Relaxed structures from a DFT study of these cases:
- Hf(NO3)4 adsorbed on TiN(111), with a full layer of O in the places of the next N, and H on one O in three
- the reaction O-H* + Hf(NO3)4 → O-Hf(NO3)3* + HNO3 on TiN(111), with a full layer of O in the places of the next N, and H on one O in three

They can include metastable forms and reference structures, such as a clean host or a free molecule. Learned potentials proposed many of the starting structures, and made any amorphous part.

A slab (H4HfN40O36Ti48), relaxed in r2SCAN+rVV10 with the first 48 atoms held:
129
Lattice="10.3475 0 0 -5.1737 8.9612 0 0 0 32.5" pbc="T T F"
O 1.725 0 6
O 6.898 0 6
O -0.862 1.494 6
O 4.312 1.494 6
O 1.725 2.987 6
O 6.898 2.987 6
O -0.862 4.481 6
O 4.312 4.481 6
O -3.449 5.974 6
O 1.725 5.974 6
O -0.862 7.468 6
O 4.312 7.468 6
Ti 3.449 0 6.95
Ti 8.623 0 6.95
Ti 0.862 1.494 6.95
Ti 6.036 1.494 6.95
Ti -1.725 2.987 6.95
Ti 3.449 2.987 6.95
Ti 0.862 4.481 6.95
Ti 6.036 4.481 6.95
Ti -1.725 5.974 6.95
Ti 3.449 5.974 6.95
Ti -4.312 7.468 6.95
Ti 0.862 7.468 6.95
N 0 0 8.17
N 5.174 0 8.17
N 2.587 1.494 8.17
N 7.761 1.494 8.17
N 0 2.987 8.17
N 5.174 2.987 8.17
N -2.587 4.481 8.17
N 2.587 4.481 8.17
N 0 5.974 8.17
N 5.174 5.974 8.17
N -2.587 7.468 8.17
N 2.587 7.468 8.17
Ti 1.725 0 9.389
Ti 6.898 0 9.389
Ti -0.862 1.494 9.389
Ti 4.312 1.494 9.389
Ti 1.725 2.987 9.389
Ti 6.898 2.987 9.389
Ti -0.862 4.481 9.389
Ti 4.312 4.481 9.389
Ti -3.449 5.974 9.389
Ti 1.725 5.974 9.389
Ti -0.862 7.468 9.389
Ti 4.312 7.468 9.389
N 0.87 1.494 10.617
N 6.029 1.493 10.617
N -1.718 2.984 10.617
N 3.454 2.981 10.616
N 0.868 4.462 10.601
N 6.045 4.492 10.593
N -1.723 5.984 10.614
N 3.443 5.98 10.615
N -4.302 7.472 10.611
N 0.856 7.472 10.62
N -1.728 8.955 10.613
N 3.428 8.956 10.6
Ti 7.743 1.483 11.836
Ti 5.202 3.033 11.807
Ti -2.581 4.49 11.82
Ti 2.588 4.463 11.832
Ti 0.019 5.931 11.8
Ti 5.183 5.979 11.819
Ti 5.131 8.96 11.788
Ti 5.124 0.007 11.884
Ti 2.618 1.455 11.877
Ti 0.018 2.975 11.859
Ti -2.566 7.504 11.899
Ti 2.562 7.477 11.86
N 4.344 1.549 13.021
N -0.857 7.429 13.048
N -3.478 8.95 13.039
N -0.857 1.499 13.062
N 1.717 2.989 13.066
N 6.882 2.988 13.064
N -0.851 4.467 13.07
N 4.326 4.475 13.055
N -3.443 5.979 13.051
N 1.72 5.982 13.074
N 4.299 7.473 13.052
N 1.718 8.948 13.07
Ti 0.915 1.407 14.202
Ti 6.014 1.415 14.221
Ti 3.41 2.962 14.195
Ti -1.678 5.928 14.21
Ti 0.746 7.485 14.237
Ti 5.973 7.497 14.193
Ti 8.664 0.077 14.266
Ti 8.537 2.989 14.265
Ti 0.911 4.563 14.299
Ti 6.074 4.555 14.257
Ti 3.49 5.911 14.254
O 7.748 1.488 15.224
O 2.598 4.479 15.229
O 7.754 4.478 15.245
O 5.179 5.982 15.243
O 2.601 1.553 15.333
O -0.016 5.968 15.26
O 2.592 7.469 15.327
O 5.174 8.953 15.252
O 5.185 0.007 15.39
O 0.001 2.971 15.364
O 5.182 2.991 15.383
O -2.651 7.336 15.554
Ti 3.415 0.087 16.023
H -0.028 2.862 16.328
H 5.243 3.025 16.347
H 2.821 7.496 16.286
H -3.038 6.973 16.381
N 2.108 0.117 17.583
O 3.849 7.767 17.625
O 9.095 1.618 17.831
O 3.497 0.228 17.867
O 1.418 1.204 18.042
O 6.984 2.064 18.21
O 3.415 5.689 18.152
O -3.641 7.977 18.17
N 3.91 6.737 18.427
N 7.978 1.46 18.48
Hf 10.26 0.143 18.952
O 8.066 0.597 19.416
O 4.544 6.992 19.498
O 0.01 1.949 20.269
O -4.72 8.948 21.017
N 0.375 1.266 21.29
O 0.618 1.716 22.357

A slab (H4HfN40O36Ti48), relaxed in r2SCAN+rVV10 with the first 48 atoms held:
129
Lattice="10.3475 0 0 -5.1737 8.9612 0 0 0 32.5" pbc="T T F"
O 1.725 0 6
O 6.898 0 6
O -0.862 1.494 6
O 4.312 1.494 6
O 1.725 2.987 6
O 6.898 2.987 6
O -0.862 4.481 6
O 4.312 4.481 6
O -3.449 5.974 6
O 1.725 5.974 6
O -0.862 7.468 6
O 4.312 7.468 6
Ti 3.449 0 6.95
Ti 8.623 0 6.95
Ti 0.862 1.494 6.95
Ti 6.036 1.494 6.95
Ti -1.725 2.987 6.95
Ti 3.449 2.987 6.95
Ti 0.862 4.481 6.95
Ti 6.036 4.481 6.95
Ti -1.725 5.974 6.95
Ti 3.449 5.974 6.95
Ti -4.312 7.468 6.95
Ti 0.862 7.468 6.95
N 0 0 8.17
N 5.174 0 8.17
N 2.587 1.494 8.17
N 7.761 1.494 8.17
N 0 2.987 8.17
N 5.174 2.987 8.17
N -2.587 4.481 8.17
N 2.587 4.481 8.17
N 0 5.974 8.17
N 5.174 5.974 8.17
N -2.587 7.468 8.17
N 2.587 7.468 8.17
Ti 1.725 0 9.389
Ti 6.898 0 9.389
Ti -0.862 1.494 9.389
Ti 4.312 1.494 9.389
Ti 1.725 2.987 9.389
Ti 6.898 2.987 9.389
Ti -0.862 4.481 9.389
Ti 4.312 4.481 9.389
Ti -3.449 5.974 9.389
Ti 1.725 5.974 9.389
Ti -0.862 7.468 9.389
Ti 4.312 7.468 9.389
N 0.858 1.501 10.611
N 6.031 1.492 10.613
N -1.72 2.988 10.61
N 3.45 2.992 10.614
N 0.858 4.48 10.615
N 6.039 4.478 10.614
N -1.722 5.977 10.616
N 3.447 5.977 10.611
N -4.303 7.466 10.611
N 0.864 7.462 10.615
N -1.727 8.957 10.609
N 3.444 8.953 10.612
Ti 2.589 1.49 11.818
Ti 7.76 1.499 11.817
Ti 5.176 2.987 11.837
Ti -2.575 4.48 11.846
Ti 2.579 4.491 11.847
Ti -0.001 5.972 11.843
Ti 5.168 5.975 11.822
Ti -0.005 8.946 11.84
Ti 5.174 8.957 11.821
Ti -0.002 2.997 11.858
Ti -2.577 7.465 11.854
Ti 2.581 7.46 11.855
N -0.861 1.502 13.057
N 4.315 1.507 13.059
N 1.714 2.986 13.063
N 6.883 2.984 13.062
N -0.854 4.472 13.079
N 4.319 4.471 13.064
N -3.444 5.983 13.065
N 1.726 5.982 13.079
N -0.873 7.46 13.073
N 4.3 7.465 13.062
N -3.443 8.947 13.056
N 1.73 8.951 13.061
Ti 3.48 0.063 14.236
Ti 8.663 0.062 14.247
Ti 0.902 1.422 14.239
Ti 6.075 1.429 14.249
Ti 8.542 2.982 14.25
Ti 0.803 7.454 14.248
Ti 3.37 2.986 14.258
Ti 0.885 4.532 14.257
Ti 6.069 4.544 14.254
Ti -1.688 5.925 14.257
Ti 3.494 5.915 14.255
Ti 5.962 7.467 14.254
O 0 0 15.243
O 5.167 0.004 15.211
O 2.585 1.489 15.243
O 7.756 1.485 15.245
O 2.604 4.49 15.234
O 7.748 4.481 15.232
O -0.006 2.94 15.33
O 5.178 5.974 15.251
O 5.172 2.983 15.382
O -2.604 7.479 15.366
O 2.606 7.477 15.365
O 0.001 5.962 15.544
H -0.003 2.912 16.299
H -2.551 7.562 16.332
H 2.54 7.559 16.331
H 5.174 2.971 16.352
O -1.244 4.003 17.506
O 1.212 3.993 17.5
O -1.047 7.926 17.605
O 1.077 7.9 17.598
N 0.022 8.634 17.677
O 5.212 0.851 17.829
Hf -0.001 5.907 17.77
N -2.347 4.541 17.851
N 2.326 4.508 17.855
O 3.347 3.907 17.954
O 6.966 3.963 17.955
O -2.207 5.809 18.082
O 2.208 5.773 18.098
O -0.011 4.778 19.682
O 0.01 6.907 19.759
N 0 5.821 20.447
O 0.001 5.777 21.632

A slab (H4HfN40O36Ti48), relaxed in r2SCAN+rVV10 with the first 48 atoms held:
129
Lattice="10.3475 0 0 -5.1737 8.9612 0 0 0 32.5" pbc="T T F"
O 1.725 0 6
O 6.898 0 6
O -0.862 1.494 6
O 4.312 1.494 6
O 1.725 2.987 6
O 6.898 2.987 6
O -0.862 4.481 6
O 4.312 4.481 6
O -3.449 5.974 6
O 1.725 5.974 6
O -0.862 7.468 6
O 4.312 7.468 6
Ti 3.449 0 6.95
Ti 8.623 0 6.95
Ti 0.862 1.494 6.95
Ti 6.036 1.494 6.95
Ti -1.725 2.987 6.95
Ti 3.449 2.987 6.95
Ti 0.862 4.481 6.95
Ti 6.036 4.481 6.95
Ti -1.725 5.974 6.95
Ti 3.449 5.974 6.95
Ti -4.312 7.468 6.95
Ti 0.862 7.468 6.95
N 0 0 8.17
N 5.174 0 8.17
N 2.587 1.494 8.17
N 7.761 1.494 8.17
N 0 2.987 8.17
N 5.174 2.987 8.17
N -2.587 4.481 8.17
N 2.587 4.481 8.17
N 0 5.974 8.17
N 5.174 5.974 8.17
N -2.587 7.468 8.17
N 2.587 7.468 8.17
Ti 1.725 0 9.389
Ti 6.898 0 9.389
Ti -0.862 1.494 9.389
Ti 4.312 1.494 9.389
Ti 1.725 2.987 9.389
Ti 6.898 2.987 9.389
Ti -0.862 4.481 9.389
Ti 4.312 4.481 9.389
Ti -3.449 5.974 9.389
Ti 1.725 5.974 9.389
Ti -0.862 7.468 9.389
Ti 4.312 7.468 9.389
N 0.865 1.496 10.616
N 6.034 1.497 10.611
N -1.716 2.985 10.611
N 3.451 2.982 10.615
N 0.86 4.476 10.609
N 6.03 4.473 10.612
N -1.728 5.982 10.611
N 3.444 5.973 10.612
N -4.307 7.468 10.611
N 0.864 7.473 10.613
N -1.728 8.96 10.615
N 3.452 8.959 10.613
Ti 0.012 0 11.847
Ti 5.166 0.01 11.846
Ti 2.586 1.492 11.843
Ti 7.754 1.494 11.822
Ti 2.582 4.466 11.84
Ti 7.76 4.476 11.821
Ti 0.002 5.971 11.817
Ti 5.173 5.98 11.818
Ti 2.589 7.468 11.837
Ti 0.009 2.984 11.854
Ti 5.167 2.979 11.856
Ti -2.589 7.477 11.858
N -0.856 1.503 13.066
N 4.313 1.501 13.079
N 1.714 2.978 13.073
N 6.888 2.985 13.061
N -0.856 4.467 13.056
N 4.316 4.469 13.061
N -3.448 5.982 13.057
N 1.727 5.988 13.059
N -0.873 7.467 13.064
N 4.296 7.465 13.062
N -3.441 8.953 13.08
N 1.732 8.951 13.064
Ti 3.39 2.975 14.249
Ti 0.893 4.543 14.235
Ti 6.076 4.543 14.247
Ti -1.684 5.903 14.24
Ti 3.488 5.91 14.249
Ti 5.954 7.462 14.25
Ti 3.472 0.051 14.258
Ti 8.656 0.063 14.253
Ti 0.898 1.444 14.258
Ti 6.082 1.434 14.254
Ti 8.549 2.985 14.255
Ti 0.783 7.466 14.259
O 5.192 0.01 15.233
O 10.335 0.001 15.233
O -2.587 4.481 15.243
O 2.58 4.484 15.212
O -0.001 5.97 15.242
O 5.169 5.966 15.246
O 7.764 1.493 15.251
O -2.593 7.42 15.33
O -0.017 2.999 15.365
O 5.194 2.995 15.366
O 2.585 7.462 15.381
O 2.588 1.481 15.544
H 0.042 3.087 16.331
H 5.137 3.071 16.332
H -2.602 7.391 16.299
H 2.588 7.45 16.351
O -3.82 8.477 17.505
O -1.364 8.479 17.5
O 1.524 3.434 17.606
O 3.648 3.428 17.601
N 2.587 4.152 17.68
Hf 2.584 1.426 17.771
O 2.592 5.331 17.831
N 0.247 0.045 17.856
N 4.919 0.04 17.855
O 0.771 8.408 17.955
O 4.391 8.419 17.956
O 0.379 1.311 18.094
O 4.792 1.305 18.096
O 2.586 0.295 19.683
O 2.588 2.423 19.762
N 2.587 1.337 20.449
O 2.589 1.292 21.633

A slab (H4HfN40O36Ti48), relaxed in r2SCAN+rVV10 with the first 48 atoms held:
129
Lattice="10.3475 0 0 -5.1737 8.9612 0 0 0 32.5" pbc="T T F"
O 1.725 0 6
O 6.898 0 6
O -0.862 1.494 6
O 4.312 1.494 6
O 1.725 2.987 6
O 6.898 2.987 6
O -0.862 4.481 6
O 4.312 4.481 6
O -3.449 5.974 6
O 1.725 5.974 6
O -0.862 7.468 6
O 4.312 7.468 6
Ti 3.449 0 6.95
Ti 8.623 0 6.95
Ti 0.862 1.494 6.95
Ti 6.036 1.494 6.95
Ti -1.725 2.987 6.95
Ti 3.449 2.987 6.95
Ti 0.862 4.481 6.95
Ti 6.036 4.481 6.95
Ti -1.725 5.974 6.95
Ti 3.449 5.974 6.95
Ti -4.312 7.468 6.95
Ti 0.862 7.468 6.95
N 0 0 8.17
N 5.174 0 8.17
N 2.587 1.494 8.17
N 7.761 1.494 8.17
N 0 2.987 8.17
N 5.174 2.987 8.17
N -2.587 4.481 8.17
N 2.587 4.481 8.17
N 0 5.974 8.17
N 5.174 5.974 8.17
N -2.587 7.468 8.17
N 2.587 7.468 8.17
Ti 1.725 0 9.389
Ti 6.898 0 9.389
Ti -0.862 1.494 9.389
Ti 4.312 1.494 9.389
Ti 1.725 2.987 9.389
Ti 6.898 2.987 9.389
Ti -0.862 4.481 9.389
Ti 4.312 4.481 9.389
Ti -3.449 5.974 9.389
Ti 1.725 5.974 9.389
Ti -0.862 7.468 9.389
Ti 4.312 7.468 9.389
N 0.863 1.489 10.618
N 6.034 1.499 10.618
N -1.71 2.973 10.601
N 3.465 3.001 10.6
N 0.862 4.476 10.618
N 6.035 4.486 10.618
N -1.732 5.98 10.613
N 3.452 5.981 10.615
N -4.304 7.466 10.609
N 0.845 7.467 10.594
N -1.732 8.956 10.614
N 3.452 8.955 10.615
Ti 2.619 1.532 11.794
Ti 7.778 1.484 11.838
Ti -2.559 4.443 11.794
Ti 2.607 4.486 11.835
Ti -0.015 5.978 11.832
Ti 2.528 7.47 11.808
Ti -0.013 8.953 11.831
Ti 0.007 2.966 11.851
Ti 5.179 3.013 11.859
Ti 5.192 6.019 11.874
Ti -2.633 7.467 11.898
Ti 5.192 8.912 11.869
N 1.756 0.026 13.03
N -3.422 5.951 13.039
N 4.25 7.47 13.011
N -0.852 1.499 13.061
N 4.311 1.504 13.073
N 1.722 2.987 13.071
N 6.891 2.99 13.065
N -0.864 4.472 13.068
N 4.319 4.469 13.066
N 1.721 5.988 13.057
N -0.874 7.467 13.062
N 1.726 8.942 13.066
Ti 8.687 0.015 14.206
Ti 3.444 0.05 14.22
Ti 0.907 1.39 14.196
Ti 6.08 4.57 14.2
Ti -1.732 5.926 14.223
Ti 3.494 5.962 14.177
Ti 6.069 1.418 14.257
Ti 3.358 2.989 14.304
Ti 8.528 2.999 14.277
Ti 0.898 4.561 14.261
Ti 0.787 7.47 14.285
O 7.779 1.492 15.214
O 2.586 4.491 15.235
O -0.016 5.972 15.245
O -0.02 8.952 15.244
O 0.009 0.029 15.327
O 2.586 1.487 15.255
O -2.588 4.486 15.256
O 0.001 2.98 15.36
O 5.192 2.992 15.365
O 5.15 5.984 15.358
O 2.588 7.448 15.352
O -2.534 7.477 15.634
Ti 5.831 7.455 16.141
H 0.022 2.942 16.324
H 5.372 2.996 16.324
H 2.72 7.249 16.325
H -1.944 7.48 16.422
O 6.645 0.839 17.576
N 4.54 7.799 17.672
O 3.39 7.006 17.823
O 6.482 2.982 17.944
O 5.704 7.145 18.008
O 0.78 7.276 17.972
O -1.347 7.721 18.199
N 6.859 1.889 18.283
O 4.302 8.909 18.44
N -0.203 7.852 18.564
Hf 2.373 8.392 19.031
O 7.485 1.658 19.368
O 0.136 8.582 19.548
O 2.181 6.677 20.4
O 2.763 8.605 21.146
N 2.503 7.365 21.444
O 2.561 6.928 22.542

A slab (H4HfN40O36Ti48), relaxed in r2SCAN+rVV10 with the first 48 atoms held:
129
Lattice="10.3475 0 0 -5.1737 8.9612 0 0 0 32.5" pbc="T T F"
O 1.725 0 6
O 6.898 0 6
O -0.862 1.494 6
O 4.312 1.494 6
O 1.725 2.987 6
O 6.898 2.987 6
O -0.862 4.481 6
O 4.312 4.481 6
O -3.449 5.974 6
O 1.725 5.974 6
O -0.862 7.468 6
O 4.312 7.468 6
Ti 3.449 0 6.95
Ti 8.623 0 6.95
Ti 0.862 1.494 6.95
Ti 6.036 1.494 6.95
Ti -1.725 2.987 6.95
Ti 3.449 2.987 6.95
Ti 0.862 4.481 6.95
Ti 6.036 4.481 6.95
Ti -1.725 5.974 6.95
Ti 3.449 5.974 6.95
Ti -4.312 7.468 6.95
Ti 0.862 7.468 6.95
N 0 0 8.17
N 5.174 0 8.17
N 2.587 1.494 8.17
N 7.761 1.494 8.17
N 0 2.987 8.17
N 5.174 2.987 8.17
N -2.587 4.481 8.17
N 2.587 4.481 8.17
N 0 5.974 8.17
N 5.174 5.974 8.17
N -2.587 7.468 8.17
N 2.587 7.468 8.17
Ti 1.725 0 9.389
Ti 6.898 0 9.389
Ti -0.862 1.494 9.389
Ti 4.312 1.494 9.389
Ti 1.725 2.987 9.389
Ti 6.898 2.987 9.389
Ti -0.862 4.481 9.389
Ti 4.312 4.481 9.389
Ti -3.449 5.974 9.389
Ti 1.725 5.974 9.389
Ti -0.862 7.468 9.389
Ti 4.312 7.468 9.389
N 0.858 1.496 10.612
N 6.034 1.497 10.611
N -1.721 2.987 10.613
N 3.453 2.987 10.61
N 0.859 4.476 10.611
N 6.033 4.478 10.612
N -1.727 5.977 10.613
N 3.448 5.978 10.613
N -4.308 7.468 10.613
N 0.868 7.467 10.612
N -1.727 8.957 10.611
N 3.448 8.957 10.613
Ti 2.583 1.492 11.827
Ti 7.758 1.492 11.833
Ti 0 2.987 11.849
Ti 5.175 2.988 11.847
Ti 2.586 4.479 11.828
Ti 7.757 4.48 11.834
Ti 0 5.974 11.83
Ti 5.174 5.976 11.836
Ti -2.587 7.468 11.849
Ti 2.589 7.468 11.849
Ti -5.174 8.96 11.836
Ti 0.001 8.958 11.827
N -0.856 1.501 13.068
N 4.318 1.5 13.057
N 1.709 2.985 13.063
N 6.886 2.987 13.068
N -0.86 4.471 13.066
N 4.319 4.472 13.062
N -3.443 5.983 13.073
N 1.73 5.983 13.065
N -0.875 7.464 13.064
N 4.3 7.467 13.071
N 1.73 8.948 13.067
N -3.446 8.951 13.069
Ti 3.487 0.065 14.242
Ti 6.075 1.43 14.25
Ti 3.375 2.988 14.235
Ti 0.9 4.542 14.25
Ti 8.664 0.065 14.255
Ti 0.903 1.429 14.265
Ti 8.547 2.981 14.254
Ti 6.076 4.542 14.265
Ti -1.687 5.905 14.262
Ti 3.486 5.902 14.251
Ti 0.779 7.468 14.252
Ti 5.96 7.463 14.263
O 0.003 5.968 15.249
O 5.172 0.002 15.265
O 2.6 1.494 15.253
O 7.756 1.489 15.261
O 5.168 2.982 15.345
O -2.585 4.478 15.26
O 2.585 4.472 15.262
O 5.168 5.969 15.263
O -5.174 8.96 15.264
O -0.006 2.991 15.367
O -2.581 7.473 15.372
O 2.581 7.462 15.384
H 5.034 2.92 16.312
H -0.014 3.063 16.341
H 2.558 7.451 16.348
H -2.505 7.586 16.334
O 1.521 1.762 17.926
O 4.374 2.54 17.887
O -0.131 7.295 17.908
O -1.858 8.66 17.884
O 0.277 3.563 18.101
N -0.718 8.226 18.355
N 1.167 2.86 18.506
O 5.932 3.929 18.589
N 5.074 3.14 18.826
Hf 3.165 1.362 19.306
O -0.321 8.939 19.36
O 1.877 3.126 19.55
O 4.707 2.764 19.997
O 1.723 0.047 20.265
N 2.106 0.348 21.473
O 3.088 1.201 21.459
O -3.552 8.862 22.458

A slab (H4HfN40O36Ti48), relaxed in r2SCAN+rVV10 with the first 48 atoms held:
129
Lattice="10.3475 0 0 -5.1737 8.9612 0 0 0 32.5" pbc="T T F"
O 1.725 0 6
O 6.898 0 6
O -0.862 1.494 6
O 4.312 1.494 6
O 1.725 2.987 6
O 6.898 2.987 6
O -0.862 4.481 6
O 4.312 4.481 6
O -3.449 5.974 6
O 1.725 5.974 6
O -0.862 7.468 6
O 4.312 7.468 6
Ti 3.449 0 6.95
Ti 8.623 0 6.95
Ti 0.862 1.494 6.95
Ti 6.036 1.494 6.95
Ti -1.725 2.987 6.95
Ti 3.449 2.987 6.95
Ti 0.862 4.481 6.95
Ti 6.036 4.481 6.95
Ti -1.725 5.974 6.95
Ti 3.449 5.974 6.95
Ti -4.312 7.468 6.95
Ti 0.862 7.468 6.95
N 0 0 8.17
N 5.174 0 8.17
N 2.587 1.494 8.17
N 7.761 1.494 8.17
N 0 2.987 8.17
N 5.174 2.987 8.17
N -2.587 4.481 8.17
N 2.587 4.481 8.17
N 0 5.974 8.17
N 5.174 5.974 8.17
N -2.587 7.468 8.17
N 2.587 7.468 8.17
Ti 1.725 0 9.389
Ti 6.898 0 9.389
Ti -0.862 1.494 9.389
Ti 4.312 1.494 9.389
Ti 1.725 2.987 9.389
Ti 6.898 2.987 9.389
Ti -0.862 4.481 9.389
Ti 4.312 4.481 9.389
Ti -3.449 5.974 9.389
Ti 1.725 5.974 9.389
Ti -0.862 7.468 9.389
Ti 4.312 7.468 9.389
N 0.867 1.492 10.617
N 6.029 1.495 10.616
N -1.72 2.985 10.618
N 3.455 2.982 10.615
N 0.868 4.46 10.599
N 6.044 4.494 10.595
N -1.724 5.982 10.614
N 3.445 5.98 10.617
N -4.303 7.473 10.614
N 0.859 7.472 10.618
N -1.726 8.952 10.61
N 3.428 8.958 10.601
Ti 7.741 1.484 11.841
Ti 5.204 3.035 11.808
Ti -2.586 4.491 11.831
Ti 2.589 4.462 11.834
Ti 0.021 5.934 11.793
Ti 5.184 5.982 11.824
Ti 5.126 8.956 11.792
Ti 5.126 0.005 11.878
Ti 2.619 1.452 11.867
Ti 0.017 2.973 11.859
Ti -2.562 7.505 11.898
Ti 2.567 7.478 11.863
N 4.345 1.549 13.009
N -0.855 7.433 13.041
N -3.487 8.946 13.03
N -0.859 1.497 13.075
N 1.717 2.977 13.058
N 6.887 2.995 13.069
N -0.855 4.472 13.063
N 4.325 4.468 13.063
N -3.446 5.979 13.059
N 1.727 5.983 13.064
N 4.298 7.472 13.066
N 1.727 8.954 13.071
Ti 0.939 1.401 14.212
Ti 6.023 1.446 14.202
Ti 3.397 2.928 14.203
Ti -1.668 5.936 14.202
Ti 0.762 7.474 14.208
Ti 5.974 7.493 14.197
Ti 8.669 0.082 14.297
Ti 8.541 2.994 14.279
Ti 6.069 4.546 14.279
Ti 0.903 4.56 14.267
Ti 3.492 5.903 14.259
O 7.75 1.496 15.241
O 2.586 4.464 15.218
O 5.168 0.026 15.347
O 2.595 1.484 15.315
O 0.013 2.988 15.332
O -2.587 4.498 15.255
O -0.006 5.972 15.258
O 5.183 5.984 15.251
O -5.164 8.951 15.255
O 5.158 2.979 15.384
O 2.587 7.462 15.361
O -2.646 7.375 15.626
Ti 3.536 0.067 16.131
H 0.153 3.079 16.299
H 2.609 7.376 16.335
H 5.053 2.895 16.354
H -2.971 6.826 16.359
N 3.406 1.072 17.833
O 0.924 3.474 17.838
O 3.342 4.923 17.862
O 4.198 2.213 17.998
O -1.104 8.844 17.951
O 2.54 6.939 18.132
N 2.649 5.796 18.5
O -1.076 2.982 18.578
O 2.359 1.212 18.682
N 0.091 3.104 18.779
Hf 2.745 3.216 19.134
O 2.073 5.344 19.543
O 0.67 2.894 19.892
O 4.546 3.997 20.175
O 3.048 2.876 21.231
N 4.189 3.509 21.31
O 4.808 3.61 22.313

A slab (H3HfN39O33Ti48), relaxed in r2SCAN+rVV10 with the first 48 atoms held:
124
Lattice="10.3475 0 0 -5.1737 8.9612 0 0 0 32.5" pbc="T T F"
O 1.725 0 6
O 6.898 0 6
O -0.862 1.494 6
O 4.311 1.494 6
O 1.725 2.987 6
O 6.898 2.987 6
O -0.862 4.481 6
O 4.311 4.481 6
O -3.449 5.974 6
O 1.725 5.974 6
O -0.862 7.468 6
O 4.312 7.468 6
Ti 3.449 0 6.95
Ti 8.623 0 6.95
Ti 0.862 1.494 6.95
Ti 6.036 1.494 6.95
Ti -1.725 2.987 6.95
Ti 3.449 2.987 6.95
Ti 0.862 4.481 6.95
Ti 6.036 4.481 6.95
Ti -1.725 5.974 6.95
Ti 3.449 5.974 6.95
Ti -4.311 7.468 6.95
Ti 0.862 7.468 6.95
N 0 0 8.17
N 5.174 0 8.17
N 2.587 1.494 8.17
N 7.761 1.494 8.17
N 0 2.987 8.17
N 5.174 2.987 8.17
N -2.587 4.481 8.17
N 2.587 4.481 8.17
N 0 5.974 8.17
N 5.174 5.974 8.17
N -2.587 7.468 8.17
N 2.587 7.468 8.17
Ti 1.725 0 9.389
Ti 6.898 0 9.389
Ti -0.862 1.494 9.389
Ti 4.311 1.494 9.389
Ti 1.725 2.987 9.389
Ti 6.898 2.987 9.389
Ti -0.862 4.481 9.389
Ti 4.311 4.481 9.389
Ti -3.449 5.974 9.389
Ti 1.725 5.974 9.389
Ti -0.862 7.468 9.389
Ti 4.312 7.468 9.389
N 0.866 1.503 10.609
N 6.028 1.494 10.608
N -1.715 2.994 10.606
N 3.452 2.985 10.624
N 0.863 4.482 10.617
N 6.033 4.474 10.616
N -1.729 5.979 10.622
N 3.449 5.969 10.608
N -4.307 7.463 10.61
N 0.858 7.466 10.608
N -1.731 8.957 10.617
N 3.448 8.957 10.598
Ti 0.012 0.005 11.809
Ti 5.162 0 11.838
Ti 7.759 1.509 11.799
Ti 2.593 4.485 11.844
Ti 7.761 4.466 11.842
Ti -0.001 5.982 11.844
Ti 5.176 5.968 11.841
Ti 2.58 7.454 11.825
Ti 2.575 1.486 11.859
Ti 0.007 2.994 11.851
Ti 5.184 2.969 11.852
Ti -2.605 7.47 11.856
N -0.843 1.518 13.026
N 4.314 7.431 13.017
N 1.694 8.946 13.015
N 4.31 1.505 13.079
N 1.71 2.985 13.086
N 6.882 2.987 13.067
N -0.855 4.47 13.074
N 4.31 4.481 13.087
N -3.439 5.981 13.076
N 1.733 5.988 13.082
N -0.864 7.469 13.089
N -3.442 8.95 13.081
Ti 8.634 0 14.049
Ti 6.071 1.434 14.225
Ti 8.558 2.975 14.226
Ti 5.962 7.486 14.238
Ti 3.509 0.057 14.285
Ti 0.884 1.421 14.271
Ti 3.372 2.989 14.273
Ti 0.902 4.542 14.272
Ti 6.062 4.56 14.274
Ti -1.69 5.904 14.268
Ti 3.445 5.977 14.325
Ti 0.854 7.458 14.324
O 5.178 5.981 15.242
O 5.195 0.006 15.268
O 10.187 0.007 15.335
O 7.826 1.366 15.304
O 2.572 1.486 15.265
O 2.597 4.494 15.268
O 7.763 4.451 15.254
O -0.001 5.984 15.264
O 2.642 7.619 15.342
O -0.008 2.989 15.373
O 5.193 2.972 15.394
O -2.604 7.462 15.398
H -0.138 2.953 16.338
H 5.25 2.914 16.359
H -2.651 7.412 16.367
Hf 8.472 0.068 16.994
O 4.261 7.103 17.532
O 9.079 2.103 17.646
O 6.973 1.701 17.703
O 1.576 7.952 17.748
N 7.884 2.575 17.881
N 5.377 7.641 17.861
O -5.034 8.919 17.933
O -3.961 7.017 18.043
O 7.689 3.7 18.216
N 1.836 8.137 19.008
O 2.922 8.8 19.184
O 1.146 7.73 19.883
